Relaxed structures from a DFT study of interstitial Cl at the 1/2⟨110⟩ 60° dislocation in Ir (Fm-3m)

They can include metastable forms and reference structures, such as a clean host or a free molecule. Learned potentials proposed many of the starting structures, and made any amorphous part.

The defect in the dipole's cell (ClIr630), relaxed in PBEsol with the first 408 atoms held:
631
Lattice="41.2196 0 -0.6772 1.2199 26.5685 0.7014 0 0 8.1259" pbc="T T T"
Ir 24.336 1.26 -0.314
Ir 26.027 3.374 -0.24
Ir 27.737 5.492 -0.171
Ir 22.82 5.698 -0.175
Ir 34.148 7.5 -0.118
Ir 38.822 7.468 -0.115
Ir 29.502 7.641 -0.119
Ir 24.94 7.872 -0.109
Ir 20.484 8.04 -0.073
Ir 35.735 9.694 -0.085
Ir 40.367 9.702 -0.11
Ir 31.114 9.81 -0.072
Ir 26.536 10.019 -0.053
Ir 16.011 7.983 0.024
Ir 21.998 10.23 -0.01
Ir 28.119 12.183 -0.007
Ir 23.564 12.403 0.025
Ir 17.475 10.246 0.074
Ir 19.005 12.484 0.07
Ir 25.146 14.57 0.064
Ir 15.953 14.682 0.139
Ir 20.551 14.695 0.09
Ir 22.118 16.889 0.12
Ir 12.946 10.178 0.213
Ir 14.444 12.432 0.158
Ir 11.351 14.57 0.23
Ir 23.715 19.074 0.159
Ir 11.497 7.925 0.259
Ir 9.859 12.287 0.304
Ir 23.893 25.694 0.313
Ir 8.376 9.992 0.387
Ir 5.27 12.09 0.448
Ir 6.76 14.384 0.36
Ir 2.274 7.549 0.544
Ir 6.922 7.704 0.468
Ir 3.773 9.811 0.503
Ir 3.997 3.19 0.607
Ir 0.762 5.301 0.563
Ir 5.506 5.436 0.586
Ir 0.671 11.952 0.553
Ir 7.292 1.122 0.678
Ir 8.803 3.365 0.669
Ir 10.305 5.602 0.677
Ir 12.145 1.304 0.775
Ir 17.028 1.386 0.948
Ir 13.699 3.519 0.879
Ir 21.9 1.357 1.022
Ir 18.641 3.585 1.041
Ir 23.597 3.489 1.104
Ir 15.245 5.711 1.092
Ir 39.614 5.263 1.228
Ir 30.131 5.398 1.186
Ir 25.317 5.599 1.183
Ir 20.22 5.746 1.175
Ir 36.484 7.469 1.239
Ir 41.159 7.496 1.235
Ir 31.819 7.558 1.235
Ir 27.206 7.746 1.238
Ir 18.258 8.008 1.315
Ir 22.705 7.995 1.259
Ir 33.421 9.737 1.276
Ir 38.051 9.682 1.26
Ir 28.818 9.905 1.289
Ir 24.265 10.141 1.319
Ir 30.401 12.073 1.334
Ir 19.733 10.259 1.379
Ir 25.842 12.299 1.363
Ir 21.284 12.469 1.398
Ir 27.432 14.466 1.405
Ir 22.851 14.649 1.43
Ir 6.988 25.452 1.382
Ir 13.752 7.978 1.495
Ir 15.216 10.219 1.49
Ir 16.726 12.467 1.462
Ir 13.652 14.636 1.533
Ir 18.251 14.704 1.465
Ir 24.428 16.827 1.468
Ir 15.171 16.891 1.512
Ir 19.802 16.921 1.481
Ir 12.038 19.034 1.535
Ir 16.707 19.131 1.51
Ir 21.382 19.122 1.511
Ir 8.789 21.141 1.481
Ir 13.537 21.285 1.504
Ir 18.272 21.353 1.531
Ir 10.291 23.387 1.456
Ir 15.081 23.522 1.514
Ir 11.82 25.629 1.454
Ir 12.154 12.372 1.579
Ir 9.054 14.484 1.645
Ir 10.546 16.768 1.584
Ir 7.398 18.868 1.626
Ir 23.007 21.306 1.554
Ir 24.653 23.467 1.613
Ir 19.867 23.557 1.579
Ir 16.652 25.742 1.564
Ir 21.483 25.749 1.647
Ir 9.222 7.81 1.74
Ir 10.664 10.097 1.656
Ir 7.565 12.187 1.735
Ir 5.95 16.577 1.71
Ir 6.079 9.893 1.807
Ir 4.466 14.286 1.794
Ir 1.602 3.119 1.934
Ir 3.131 5.362 1.928
Ir 4.603 7.618 1.871
Ir 1.461 9.747 1.895
Ir 2.972 12.011 1.86
Ir 4.875 1.031 1.997
Ir 6.399 3.274 1.99
Ir 7.892 5.521 1.958
Ir 9.719 1.218 2.072
Ir 11.224 3.461 2.081
Ir 14.583 1.353 2.225
Ir 19.468 1.397 2.347
Ir 16.165 3.555 2.34
Ir 12.782 5.647 2.277
Ir 24.336 1.26 2.395
Ir 21.138 3.581 2.435
Ir 26.027 3.374 2.469
Ir 27.737 5.492 2.538
Ir 17.706 5.741 2.507
Ir 22.82 5.698 2.534
Ir 34.148 7.5 2.59
Ir 38.822 7.468 2.594
Ir 29.502 7.641 2.589
Ir 24.94 7.872 2.6
Ir 20.484 8.04 2.636
Ir 35.735 9.694 2.624
Ir 40.367 9.702 2.598
Ir 31.114 9.81 2.636
Ir 16.011 7.983 2.732
Ir 26.536 10.019 2.656
Ir 21.998 10.23 2.698
Ir 28.119 12.183 2.702
Ir 23.564 12.403 2.733
Ir 17.475 10.246 2.783
Ir 19.005 12.484 2.778
Ir 25.146 14.57 2.772
Ir 15.953 14.682 2.848
Ir 20.551 14.695 2.799
Ir 17.486 16.921 2.847
Ir 22.118 16.889 2.828
Ir 6.395 21.055 2.807
Ir 11.166 21.22 2.848
Ir 7.888 23.301 2.78
Ir 12.688 23.464 2.837
Ir 9.407 25.544 2.772
Ir 12.946 10.178 2.922
Ir 14.444 12.432 2.867
Ir 11.351 14.57 2.938
Ir 12.857 16.839 2.896
Ir 9.711 18.96 2.923
Ir 14.371 19.093 2.871
Ir 19.045 19.142 2.863
Ir 23.715 19.074 2.867
Ir 15.905 21.333 2.87
Ir 20.639 21.343 2.898
Ir 17.475 23.554 2.904
Ir 14.233 25.7 2.857
Ir 11.497 7.925 2.968
Ir 9.859 12.287 3.013
Ir 8.244 16.68 2.993
Ir 22.258 23.529 2.953
Ir 23.893 25.694 3.022
Ir 19.07 25.762 2.969
Ir 8.376 9.992 3.096
Ir 6.76 14.384 3.069
Ir 6.922 7.704 3.177
Ir 3.773 9.811 3.212
Ir 5.27 12.09 3.156
Ir 3.997 3.19 3.316
Ir 0.762 5.301 3.272
Ir 5.506 5.436 3.295
Ir 2.274 7.549 3.253
Ir 0.671 11.952 3.262
Ir 7.292 1.122 3.386
Ir 8.803 3.365 3.377
Ir 10.305 5.602 3.386
Ir 12.145 1.304 3.484
Ir 13.699 3.519 3.587
Ir 17.028 1.386 3.657
Ir 21.9 1.357 3.731
Ir 18.641 3.585 3.749
Ir 23.597 3.489 3.813
Ir 15.245 5.711 3.801
Ir 39.614 5.263 3.937
Ir 30.131 5.398 3.894
Ir 25.317 5.599 3.892
Ir 20.22 5.746 3.883
Ir 36.484 7.469 3.947
Ir 41.159 7.496 3.944
Ir 31.819 7.558 3.943
Ir 27.206 7.746 3.947
Ir 18.258 8.008 4.023
Ir 22.705 7.995 3.968
Ir 33.421 9.737 3.985
Ir 38.051 9.682 3.968
Ir 28.818 9.905 3.998
Ir 24.265 10.141 4.028
Ir 30.401 12.073 4.043
Ir 19.733 10.259 4.088
Ir 25.842 12.299 4.071
Ir 21.284 12.469 4.106
Ir 27.432 14.466 4.114
Ir 22.851 14.649 4.139
Ir 6.988 25.452 4.091
Ir 13.752 7.978 4.203
Ir 15.216 10.219 4.199
Ir 16.726 12.467 4.17
Ir 13.652 14.636 4.241
Ir 18.251 14.704 4.174
Ir 24.428 16.827 4.177
Ir 15.171 16.891 4.221
Ir 19.802 16.921 4.19
Ir 12.038 19.034 4.244
Ir 16.707 19.132 4.218
Ir 21.382 19.122 4.219
Ir 8.789 21.141 4.19
Ir 13.537 21.285 4.213
Ir 18.272 21.353 4.239
Ir 10.291 23.387 4.164
Ir 15.081 23.522 4.222
Ir 11.82 25.629 4.163
Ir 12.154 12.372 4.288
Ir 10.546 16.768 4.292
Ir 7.398 18.868 4.335
Ir 23.007 21.306 4.263
Ir 24.653 23.467 4.322
Ir 19.867 23.557 4.287
Ir 16.652 25.742 4.273
Ir 9.222 7.81 4.449
Ir 10.664 10.097 4.365
Ir 7.565 12.187 4.444
Ir 9.054 14.484 4.353
Ir 5.95 16.577 4.419
Ir 21.483 25.749 4.355
Ir 6.079 9.893 4.516
Ir 4.466 14.286 4.503
Ir 1.602 3.119 4.642
Ir 3.131 5.362 4.637
Ir 4.603 7.618 4.579
Ir 1.461 9.747 4.604
Ir 2.972 12.011 4.569
Ir 4.875 1.031 4.705
Ir 6.399 3.274 4.699
Ir 7.892 5.521 4.667
Ir 9.719 1.218 4.78
Ir 11.224 3.461 4.79
Ir 14.583 1.353 4.933
Ir 16.165 3.555 5.048
Ir 12.782 5.647 4.985
Ir 24.336 1.26 5.103
Ir 19.468 1.397 5.056
Ir 21.138 3.581 5.144
Ir 26.027 3.374 5.178
Ir 27.737 5.492 5.246
Ir 17.706 5.741 5.216
Ir 22.82 5.698 5.243
Ir 34.148 7.5 5.299
Ir 38.822 7.468 5.302
Ir 29.502 7.641 5.298
Ir 24.94 7.872 5.308
Ir 20.484 8.04 5.344
Ir 35.735 9.694 5.333
Ir 40.367 9.702 5.307
Ir 31.114 9.81 5.345
Ir 16.011 7.983 5.441
Ir 26.536 10.019 5.365
Ir 21.998 10.23 5.407
Ir 28.119 12.183 5.411
Ir 23.564 12.403 5.442
Ir 17.475 10.246 5.492
Ir 19.005 12.484 5.487
Ir 25.146 14.57 5.481
Ir 20.551 14.695 5.508
Ir 22.118 16.889 5.537
Ir 6.395 21.055 5.516
Ir 7.888 23.301 5.489
Ir 12.688 23.464 5.546
Ir 9.407 25.544 5.481
Ir 12.946 10.178 5.63
Ir 14.444 12.432 5.576
Ir 11.351 14.57 5.647
Ir 15.953 14.682 5.556
Ir 12.857 16.839 5.605
Ir 17.486 16.921 5.556
Ir 9.711 18.96 5.631
Ir 14.371 19.093 5.58
Ir 19.045 19.142 5.572
Ir 23.715 19.074 5.576
Ir 11.166 21.22 5.557
Ir 15.905 21.333 5.579
Ir 20.639 21.343 5.607
Ir 17.475 23.554 5.613
Ir 14.233 25.7 5.565
Ir 11.497 7.925 5.676
Ir 9.859 12.287 5.722
Ir 8.244 16.68 5.702
Ir 22.258 23.529 5.662
Ir 23.893 25.694 5.73
Ir 19.07 25.762 5.678
Ir 8.376 9.992 5.804
Ir 6.76 14.384 5.778
Ir 6.922 7.704 5.885
Ir 3.773 9.811 5.921
Ir 5.27 12.09 5.865
Ir 3.997 3.19 6.024
Ir 0.762 5.301 5.981
Ir 5.506 5.436 6.003
Ir 2.274 7.549 5.961
Ir 0.671 11.952 5.971
Ir 7.292 1.122 6.095
Ir 8.803 3.365 6.086
Ir 10.305 5.602 6.094
Ir 12.145 1.304 6.192
Ir 13.699 3.519 6.296
Ir 17.028 1.386 6.366
Ir 21.9 1.357 6.439
Ir 23.597 3.489 6.521
Ir 18.641 3.585 6.458
Ir 15.245 5.711 6.509
Ir 39.614 5.263 6.645
Ir 30.131 5.398 6.603
Ir 25.317 5.599 6.6
Ir 20.22 5.746 6.592
Ir 36.484 7.469 6.656
Ir 41.159 7.496 6.652
Ir 31.819 7.558 6.652
Ir 27.206 7.746 6.655
Ir 18.258 8.008 6.732
Ir 22.705 7.995 6.677
Ir 33.421 9.737 6.694
Ir 38.051 9.682 6.677
Ir 28.818 9.905 6.707
Ir 24.265 10.141 6.737
Ir 19.733 10.259 6.796
Ir 30.401 12.073 6.752
Ir 25.842 12.299 6.78
Ir 21.284 12.469 6.815
Ir 27.432 14.466 6.823
Ir 22.851 14.649 6.848
Ir 6.988 25.452 6.799
Ir 13.752 7.978 6.912
Ir 15.216 10.219 6.908
Ir 16.726 12.467 6.879
Ir 18.251 14.704 6.882
Ir 24.428 16.827 6.886
Ir 15.171 16.891 6.929
Ir 19.802 16.921 6.899
Ir 16.707 19.132 6.927
Ir 21.382 19.122 6.928
Ir 8.789 21.141 6.899
Ir 13.537 21.285 6.922
Ir 18.272 21.353 6.948
Ir 10.291 23.387 6.873
Ir 15.081 23.522 6.931
Ir 11.82 25.629 6.871
Ir 12.154 12.372 6.997
Ir 13.652 14.636 6.95
Ir 10.546 16.768 7.001
Ir 7.398 18.868 7.043
Ir 12.038 19.034 6.952
Ir 23.007 21.306 6.971
Ir 24.653 23.467 7.03
Ir 19.867 23.557 6.996
Ir 16.652 25.742 6.982
Ir 10.664 10.097 7.074
Ir 9.054 14.484 7.062
Ir 5.95 16.577 7.128
Ir 21.483 25.749 7.064
Ir 9.222 7.81 7.158
Ir 6.079 9.893 7.224
Ir 7.565 12.187 7.153
Ir 4.466 14.286 7.211
Ir 3.131 5.362 7.346
Ir 4.603 7.618 7.288
Ir 1.461 9.747 7.313
Ir 2.972 12.011 7.277
Ir 4.875 1.031 7.414
Ir 1.602 3.119 7.351
Ir 6.399 3.274 7.407
Ir 7.892 5.521 7.376
Ir 9.719 1.218 7.489
Ir 11.224 3.461 7.498
Ir 14.583 1.353 7.642
Ir 12.782 5.647 7.694
Ir 19.468 1.397 7.765
Ir 16.165 3.555 7.757
Ir 21.138 3.581 7.852
Ir 17.706 5.741 7.925
Ir 6.395 21.055 8.225
Ir 7.888 23.301 8.198
Ir 9.407 25.544 8.19
Ir 12.857 16.839 8.313
Ir 17.486 16.921 8.265
Ir 9.711 18.96 8.34
Ir 14.371 19.093 8.289
Ir 19.045 19.142 8.28
Ir 11.166 21.22 8.266
Ir 15.905 21.333 8.287
Ir 20.639 21.343 8.316
Ir 12.688 23.464 8.254
Ir 17.475 23.554 8.321
Ir 14.233 25.7 8.274
Ir 8.244 16.68 8.411
Ir 22.258 23.529 8.371
Ir 19.07 25.762 8.387
Ir 29.183 1.05 -0.289
Ir 34.023 0.842 -0.236
Ir 35.645 3.039 -0.174
Ir 30.858 3.165 -0.216
Ir 32.512 5.316 -0.157
Ir 38.875 0.864 -0.149
Ir 40.437 3.081 -0.119
Ir 37.244 5.25 -0.134
Ir 37.291 11.892 -0.069
Ir 38.824 14.118 -0.062
Ir 40.342 16.348 -0.088
Ir 41.813 18.599 -0.101
Ir 32.69 11.984 -0.033
Ir 34.264 14.152 -0.004
Ir 29.704 14.343 0.033
Ir 35.827 16.331 0.018
Ir 31.279 16.511 0.079
Ir 26.723 16.735 0.106
Ir 37.34 18.57 0.058
Ir 32.859 18.665 0.146
Ir 28.322 18.898 0.155
Ir 30.013 21.048 0.225
Ir 25.343 21.239 0.206
Ir 34.491 20.717 0.333
Ir 31.8 23.175 0.297
Ir 27.03 23.389 0.27
Ir 28.715 25.512 0.341
Ir 3.667 16.476 0.432
Ir 40.436 20.892 0.394
Ir 33.581 25.255 0.397
Ir 2.176 14.204 0.505
Ir 37.082 23.086 0.5
Ir 38.571 25.236 0.497
Ir 2.48 0.963 0.612
Ir 41.896 23.101 0.559
Ir 31.607 0.932 1.084
Ir 26.76 1.159 1.054
Ir 28.447 3.27 1.125
Ir 36.444 0.828 1.157
Ir 38.039 3.046 1.207
Ir 33.256 3.079 1.158
Ir 34.881 5.266 1.209
Ir 41.107 14.148 1.245
Ir 34.989 11.921 1.306
Ir 39.591 11.908 1.262
Ir 36.548 14.103 1.324
Ir 38.081 16.339 1.326
Ir 2.181 25.306 1.299
Ir 31.983 14.243 1.37
Ir 33.553 16.393 1.407
Ir 29.007 16.628 1.447
Ir 35.121 18.513 1.45
Ir 39.565 18.598 1.362
Ir 3.998 20.988 1.362
Ir 5.503 23.214 1.395
Ir 30.601 18.786 1.505
Ir 26.024 18.993 1.513
Ir 37.985 20.849 1.636
Ir 32.303 20.927 1.617
Ir 27.667 21.153 1.565
Ir 29.416 23.289 1.635
Ir 34.38 23 1.692
Ir 31.137 25.398 1.71
Ir 26.299 25.613 1.682
Ir 2.842 18.653 1.823
Ir 39.459 23.052 1.837
Ir 36.045 25.187 1.782
Ir 0.072 0.907 1.926
Ir 1.391 16.396 1.864
Ir 40.978 25.263 1.91
Ir 29.182 1.05 2.421
Ir 34.036 0.836 2.473
Ir 35.646 3.042 2.536
Ir 30.857 3.167 2.49
Ir 38.874 0.863 2.557
Ir 40.433 3.077 2.59
Ir 32.513 5.314 2.551
Ir 37.245 5.25 2.575
Ir 37.291 11.894 2.641
Ir 38.822 14.124 2.647
Ir 40.341 16.358 2.612
Ir 41.819 18.591 2.6
Ir 1.58 20.943 2.551
Ir 32.691 11.984 2.676
Ir 34.265 14.154 2.706
Ir 29.709 14.354 2.744
Ir 35.827 16.319 2.729
Ir 3.107 23.139 2.69
Ir 4.589 25.37 2.703
Ir 31.283 16.51 2.784
Ir 26.723 16.734 2.814
Ir 37.314 18.605 2.787
Ir 32.869 18.659 2.833
Ir 28.323 18.901 2.864
Ir 35.516 20.825 2.903
Ir 29.98 21.042 2.926
Ir 25.337 21.239 2.917
Ir 31.829 23.162 2.991
Ir 27.015 23.387 2.978
Ir 28.708 25.51 3.049
Ir 3.667 16.476 3.14
Ir 5.111 18.754 3.064
Ir 40.413 20.885 3.087
Ir 36.96 23.003 3.121
Ir 33.568 25.263 3.083
Ir 2.177 14.203 3.212
Ir 38.533 25.222 3.205
Ir 2.479 0.962 3.32
Ir 41.888 23.098 3.259
Ir 31.606 0.933 3.793
Ir 26.761 1.159 3.763
Ir 28.448 3.27 3.833
Ir 36.447 0.83 3.867
Ir 38.04 3.048 3.918
Ir 33.256 3.082 3.867
Ir 34.88 5.266 3.918
Ir 41.108 14.145 3.948
Ir 34.989 11.921 4.016
Ir 39.591 11.907 3.969
Ir 36.548 14.104 4.038
Ir 38.08 16.343 4.026
Ir 2.178 25.303 4.005
Ir 31.983 14.244 4.082
Ir 33.552 16.4 4.115
Ir 35.103 18.541 4.15
Ir 39.568 18.587 4.062
Ir 4.022 20.985 4.072
Ir 5.506 23.217 4.104
Ir 29.009 16.629 4.157
Ir 30.606 18.785 4.204
Ir 26.024 18.993 4.222
Ir 32.317 20.916 4.234
Ir 37.947 20.844 4.31
Ir 27.666 21.153 4.279
Ir 29.415 23.29 4.338
Ir 34.392 23.047 4.366
Ir 31.134 25.399 4.412
Ir 26.299 25.613 4.393
Ir 2.845 18.652 4.528
Ir 39.486 23.037 4.529
Ir 36.06 25.18 4.5
Ir 0.073 0.906 4.635
Ir 1.392 16.394 4.571
Ir 40.985 25.26 4.614
Ir 29.18 1.051 5.13
Ir 34.028 0.84 5.179
Ir 35.645 3.04 5.245
Ir 30.86 3.163 5.199
Ir 1.604 20.935 5.245
Ir 38.876 0.867 5.26
Ir 40.438 3.081 5.299
Ir 32.512 5.316 5.261
Ir 37.245 5.25 5.284
Ir 37.292 11.892 5.35
Ir 40.344 16.348 5.316
Ir 41.827 18.58 5.298
Ir 32.691 11.985 5.384
Ir 38.825 14.118 5.353
Ir 34.264 14.156 5.415
Ir 35.826 16.347 5.431
Ir 3.105 23.14 5.395
Ir 4.588 25.371 5.41
Ir 29.704 14.344 5.452
Ir 31.28 16.512 5.49
Ir 26.724 16.734 5.523
Ir 37.327 18.603 5.51
Ir 32.866 18.669 5.538
Ir 34.536 20.712 5.504
Ir 28.323 18.898 5.572
Ir 30.014 21.047 5.618
Ir 25.343 21.24 5.628
Ir 31.809 23.174 5.683
Ir 27.03 23.388 5.686
Ir 3.667 16.476 5.85
Ir 5.108 18.756 5.774
Ir 40.465 20.858 5.784
Ir 37.13 23.073 5.753
Ir 33.58 25.264 5.775
Ir 28.714 25.512 5.757
Ir 2.176 14.203 5.922
Ir 38.578 25.238 5.919
Ir 2.479 0.963 6.028
Ir 41.898 23.091 5.968
Ir 31.611 0.928 6.502
Ir 26.76 1.159 6.472
Ir 28.448 3.27 6.542
Ir 36.441 0.82 6.573
Ir 38.037 3.042 6.624
Ir 33.258 3.079 6.575
Ir 34.88 5.266 6.626
Ir 34.989 11.921 6.723
Ir 39.59 11.908 6.679
Ir 36.545 14.114 6.742
Ir 41.107 14.15 6.66
Ir 38.081 16.325 6.734
Ir 39.596 18.518 6.745
Ir 2.18 25.304 6.714
Ir 31.982 14.249 6.79
Ir 33.546 16.394 6.825
Ir 4.003 20.987 6.779
Ir 5.503 23.215 6.814
Ir 29.008 16.626 6.865
Ir 35.105 18.538 6.877
Ir 30.604 18.783 6.917
Ir 26.027 18.995 6.93
Ir 38.218 20.731 7.038
Ir 32.298 20.924 6.976
Ir 27.704 21.153 6.984
Ir 29.418 23.29 7.049
Cl 36.099 21.519 7.073
Ir 34.089 23.048 7.08
Ir 31.13 25.403 7.123
Ir 26.296 25.613 7.1
Ir 2.841 18.653 7.242
Ir 36.001 25.145 7.2
Ir 0.075 0.908 7.344
Ir 1.392 16.397 7.283
Ir 39.497 23.064 7.256
Ir 40.989 25.27 7.322
Ir 1.598 20.938 7.966
Ir 3.096 23.142 8.105
Ir 4.586 25.371 8.119
Ir 5.107 18.756 8.483
